Relaxed structures: In0.5Ga0.5As/Al0.3125Ga0.6875As0.9375Sb0.0625 on AlAs(001)

Each layer is strained to the substrate's lattice, and an alloy is one quasirandom cell.

A superlattice of the two layers (Al9As46Ga27In12Sb2), relaxed in r2SCAN:
96
Lattice="8.0115 0 0 0 8.0115 0 0 0 35.3092" pbc="T T T"
Ga 4.023 3.934 0.747
Ga 7.985 4.014 0.65
In 7.989 7.999 0.721
Ga 4.036 0.073 0.761
As 1.976 3.986 2.06
As 6.025 4.055 2.149
As 2.103 0.029 2.197
As 5.916 7.946 2.288
In 2.04 5.969 3.732
Ga 5.963 5.958 3.699
In 6 2.039 3.794
In 2.025 2.054 3.785
As 7.895 6.002 5.17
As 4.117 5.902 5.297
As 0.01 1.993 5.373
As 4.01 2.114 5.447
Ga 4.052 4.054 6.887
In 7.976 4.061 6.893
In 7.963 7.941 6.899
In 4.041 7.971 6.882
As 2.114 4.116 8.346
As 5.906 4.017 8.466
As 2.003 7.897 8.468
As 5.996 0.004 8.587
In 2.04 2.039 9.911
Ga 5.965 2.047 9.93
Ga 2.05 5.965 9.913
Ga 5.975 5.979 9.921
As 0.005 5.901 11.259
As 7.907 2.12 11.373
As 4.014 6.001 11.384
As 4.107 2.002 11.5
Ga 7.97 4.052 12.836
In 7.979 7.979 12.81
Ga 4.038 4.043 12.852
Ga 4.053 7.966 12.852
As 1.996 4.02 14.184
As 6.005 4.124 14.314
As 2.098 8.009 14.265
As 5.929 7.893 14.396
In 2.038 2.033 15.842
In 5.978 2.025 15.843
In 2.016 5.99 15.867
Ga 5.992 5.986 15.903
As 0.001 2 17.427
As 4.089 5.991 17.441
As 7.926 6.007 17.403
As 4.009 2.018 17.52
Al 7.993 0.009 18.812
Ga 7.992 3.991 18.813
Al 4.021 4.022 18.884
Al 4.022 7.995 18.856
As 1.98 0.003 20.226
As 1.975 4.005 20.241
As 6.029 0.018 20.265
As 6.033 3.991 20.278
Al 1.891 6.014 21.619
Ga 6.108 6.012 21.649
Ga 1.993 2.002 21.683
Ga 6.016 2.001 21.718
As 0.008 2.001 23.128
As 3.998 2.001 23.123
As 0.007 6.011 23.147
Sb 3.999 6.006 23.124
Ga 0.001 0.009 24.558
Ga 4.007 0.085 24.625
Ga 4.007 3.916 24.625
Ga 0.001 3.996 24.556
As 1.987 0.017 25.999
As 6.027 0.014 26
As 1.989 3.987 26.001
As 6.024 3.99 26.002
Ga 1.987 2.001 27.421
Ga 6.026 2.001 27.416
Ga 2 6.009 27.396
Al 6.011 6.008 27.402
As 0 1.997 28.826
As 4.007 1.994 28.814
As 0.001 6.01 28.829
As 4.005 6.017 28.816
Al 0.005 0.016 30.237
Al 4.001 0.003 30.245
Ga 0.003 3.985 30.228
Al 4 4.002 30.207
As 6.019 0.02 31.643
As 2.011 3.98 31.632
As 6 3.989 31.616
As 1.992 0.032 31.661
Al 1.916 5.998 32.995
Ga 6.068 5.997 33.004
Ga 2.017 2.02 33.127
Ga 5.998 2.017 33.083
As 7.991 2.075 34.488
As 8.004 5.933 34.456
Sb 4 6.013 34.539
As 4.032 2.001 34.569
